Relaxed surfaces of Sc2NHf (P3m1)

Miller indices refer to the conventional cell with roughly a = 3.2 Å, c = 23.4 Å. A slab's termination, or an adsorbate's site, needn't be the most stable one. Unless it was free, the lattice is the bulk crystal's, which may come from another functional.

A (0001) slab (3 Hf, 3 N and 6 Sc atoms, net moment 0.4 μB), relaxed in r2SCAN with the first 6 atoms held:
12
Lattice="3.2092 0 0 -1.6046 2.7792 0 0 0 35.5898" pbc="T T F"
Hf 0 1.853 12.726
Hf 0 0 15.255
Hf 0 1.853 17.708
Sc 0 0 20.518
N 1.605 0.926 21.688
Sc 0 1.853 23.042
Sc 0 1.853 7.467
Sc 0 0 10.166
N 0 0 24.324
Sc 1.605 0.926 25.558
N 0 1.853 26.974
Sc 0 0 28.075

A (10-15) slab (15 Hf, 15 N and 30 Sc atoms, net moment 9 μB), relaxed in r2SCAN with the first 15 atoms held:
60
Lattice="3.2092 0 0 1.6046 27.2617 0 0 0 25.6207" pbc="T T F"
Sc 1.605 21.599 10.947
Sc 1.605 5.678 12.282
Sc 1.605 2.269 12.416
N 3.209 0.834 12.643
Hf 3.209 11.59 12.555
Hf 1.605 17.293 12.703
Sc 3.209 26.408 12.72
Sc 3.209 8.443 12.844
N 1.605 24.874 12.888
Hf 1.605 14.238 13.047
Sc 3.209 23.299 13.031
N 1.605 21.662 13.138
Sc 3.209 20.183 13.339
Sc 3.209 4.261 14.673
Sc 3.209 0.852 14.807
Sc 1.605 8.446 7.44
Sc 1.605 4.993 7.597
N 3.209 3.644 7.865
Sc 3.209 11.258 7.931
Hf 3.209 14.393 7.88
Sc 1.605 1.924 8.071
N 3.209 0.443 8.16
Hf 1.605 20.044 8.156
Hf 1.605 16.97 8.39
N 1.605 24.518 8.422
Sc 3.209 26.142 8.352
Sc 3.209 23.112 8.547
Sc 3.209 7.061 9.808
Sc 3.209 3.716 10.051
Hf 1.605 13.001 10.126
N 1.605 2.222 10.225
Hf 3.209 18.728 10.324
Sc 3.209 0.575 10.384
Sc 1.605 9.863 10.366
N 3.209 26.276 10.497
Hf 3.209 15.622 10.658
N 3.209 23.078 10.736
Sc 1.605 24.715 10.666
Hf 1.605 10.129 14.952
N 3.209 26.664 15.038
Hf 3.209 15.895 15.148
Sc 1.605 25.007 15.09
Sc 1.605 7.003 15.263
N 3.209 23.463 15.271
Hf 3.209 12.791 15.441
Sc 1.605 21.888 15.371
N 3.209 20.276 15.538
Sc 1.605 18.745 15.664
Sc 1.605 2.838 17.07
Hf 3.209 8.843 17.228
Sc 3.209 26.603 17.201
N 1.605 25.236 17.346
Hf 1.605 14.537 17.369
Sc 3.209 23.575 17.413
Sc 3.209 5.561 17.614
N 1.605 22.052 17.592
Hf 1.605 11.426 17.688
Sc 3.209 20.527 17.678
N 1.605 18.866 17.88
Sc 3.209 17.484 18.027

A (10-17) slab (15 Hf, 15 N and 30 Sc atoms, net moment 11.8 μB), relaxed in r2SCAN with the first 28 atoms held:
60
Lattice="3.2092 0 0 1.6046 30.4726 0 0 0 27.4321" pbc="T T F"
Sc 1.605 0.509 11.376
N 1.605 29.529 11.374
Hf 3.209 14.005 11.738
Sc 1.605 3.896 11.778
Hf 3.209 17.076 11.878
Sc 3.209 6.54 12.767
Hf 3.209 9.693 12.976
Sc 1.605 19.83 12.959
N 3.209 21.323 12.993
Sc 1.605 22.957 13.145
N 3.209 24.535 13.25
Sc 1.605 26.076 13.325
N 3.209 27.754 13.513
Sc 1.605 29.207 13.515
Sc 3.209 2.122 13.917
Hf 1.605 12.231 13.877
Hf 1.605 15.302 14.017
Sc 1.605 4.765 14.906
Hf 1.605 7.919 15.115
Sc 3.209 18.056 15.098
N 1.605 19.548 15.132
Sc 3.209 21.182 15.284
N 1.605 22.76 15.389
Sc 3.209 24.301 15.464
N 1.605 25.98 15.652
Sc 3.209 27.433 15.654
Hf 3.209 10.457 16.016
Sc 1.605 0.348 16.056
Sc 1.605 7.534 7.513
Sc 3.209 10.155 8.434
Hf 3.209 13.224 8.8
Sc 3.209 5.697 9.551
Hf 1.605 15.672 9.695
Hf 1.605 18.738 9.963
Sc 1.605 8.333 10.552
Hf 1.605 11.492 10.816
Sc 3.209 21.699 10.823
N 1.605 23.118 10.913
Sc 3.209 24.733 11.089
N 1.605 26.317 11.147
Sc 3.209 27.817 11.285
Hf 3.209 13.546 16.213
Sc 3.209 2.946 16.988
Hf 3.209 6.283 17.171
Sc 1.605 16.268 17.166
N 3.209 17.8 17.282
Sc 1.605 19.416 17.37
N 3.209 20.99 17.525
Sc 1.605 22.537 17.582
N 3.209 24.203 17.819
Sc 1.605 25.656 17.805
Hf 1.605 8.749 18.018
Hf 1.605 11.862 18.206
Sc 3.209 14.652 19.304
N 1.605 16.042 19.375
Sc 3.209 17.705 19.434
N 1.605 19.225 19.594
Sc 3.209 20.742 19.655
N 1.605 22.397 19.866
Sc 3.209 23.75 19.917
